Relaxed surfaces of Li4Sn3V5O16 (P1)

Miller indices refer to the conventional cell with roughly a = 6.1 Å, b = 6.1 Å, c = 9.7 Å, alpha = 89.4°, beta = 89.7°, gamma = 60.3°. A slab's termination, or an adsorbate's site, needn't be the most stable one. Unless it was free, the lattice is the bulk crystal's, which may come from another functional.

A (011) slab (16 Li, 64 O, 12 Sn and 20 V atoms, net moment 0.1 μB), relaxed in r2SCAN with the first 58 atoms held:
112
Lattice="5.9811 0 0 -2.9154 10.8043 0 0 0 33.1164" pbc="T T F"
Sn 0.014 3.212 11.89
Li 0.035 6.673 11.929
Li 2.999 1.774 12.774
O 0.011 4.997 12.889
O 3.027 4.924 13.005
O 3.023 8.142 13.084
O 4.67 2.629 13.383
O 1.361 2.65 13.364
O 0.035 7.99 13.394
Sn -1.436 9.442 13.393
Sn 1.509 9.438 13.41
O 5.94 0.053 13.566
O 2.954 0.023 13.65
Li 3.055 6.598 13.906
V 1.512 4.471 14.114
V 4.634 4.443 14.238
V -0.009 1.784 14.699
O -1.445 6.196 15.175
O 1.512 6.189 15.157
O 0.01 3.705 15.34
O 3.046 4.03 15.361
O -1.276 9.116 15.448
V 0.028 7.542 15.457
O 1.333 9.112 15.459
V 0.035 10.633 15.707
O 1.476 1.195 15.963
O 4.393 1.174 15.962
Li 2.945 2.453 16.084
Sn 2.997 5.667 16.539
Li 3.018 9.129 16.578
Li 0.001 4.229 17.423
O 2.995 7.453 17.538
O 0.029 7.379 17.654
O 0.025 10.598 17.733
Sn 4.463 1.094 18.042
O 1.672 5.085 18.032
O 4.344 5.106 18.013
O 3.019 10.445 18.043
Sn 1.427 1.089 18.059
O 2.942 2.508 18.215
O -0.044 2.478 18.299
Li 0.057 9.054 18.555
V -1.486 6.926 18.763
V 1.636 6.899 18.887
V 2.975 4.24 19.348
O -1.486 8.645 19.806
O 1.538 8.651 19.824
O 2.993 6.16 19.989
O 0.048 6.486 20.01
O 1.25 0.763 20.108
O 4.623 0.767 20.096
V 3.012 9.998 20.106
V -0.047 2.284 20.356
O 1.395 3.63 20.611
O 4.459 3.651 20.612
Li -0.053 4.908 20.733
Li 2.935 0.78 21.227
Sn 0 8.123 21.187
Li 3.054 4.122 7.567
O 3.032 5.893 8.058
O 0.037 5.824 8.169
Li 3.062 10.175 8.397
O -0.001 2.55 8.451
O 2.993 2.613 8.493
Sn -1.431 7.02 8.815
Sn 1.512 7.018 8.806
O 1.561 0.189 8.877
O 4.418 0.185 8.893
O 0.043 8.434 8.901
O 3.031 8.391 8.936
Li 0.02 4.236 9.225
V 1.512 1.842 9.381
V 4.47 1.839 9.386
V 0.058 10.244 10.099
O 1.505 3.82 10.557
O 4.498 3.812 10.559
O 2.987 1.259 10.692
O 0.005 1.597 10.709
O -1.67 6.646 10.768
O 1.74 6.646 10.763
V 3.007 4.922 10.989
V 3.028 8.198 11.06
O -1.503 9.522 11.312
O 1.578 9.521 11.321
Li 5.943 0.032 11.472
Li 2.988 6.732 22.05
O -0.016 9.893 22.234
O 3.02 9.791 22.347
O -0.051 2.235 22.37
O 2.938 2.122 22.584
Sn 1.447 3.567 22.675
Sn 4.439 3.562 22.695
O -1.321 7.519 22.677
O 1.338 7.551 22.673
O -0.05 4.978 22.783
O 2.946 4.957 22.915
Li -0.011 0.683 23.188
V 1.506 9.367 23.472
V -1.367 9.323 23.602
V -0.008 6.659 24.023
O 4.423 0.332 24.443
O 1.473 0.337 24.462
V 2.947 1.688 24.51
O -0.021 8.549 24.621
O 1.712 3.227 24.685
O 4.189 3.204 24.688
O 3.047 9 24.816
V 2.933 4.868 24.869
O 1.493 5.987 25.016
O 4.292 5.964 25.029
Li 2.896 7.302 25.328
Sn 3.006 10.781 25.913
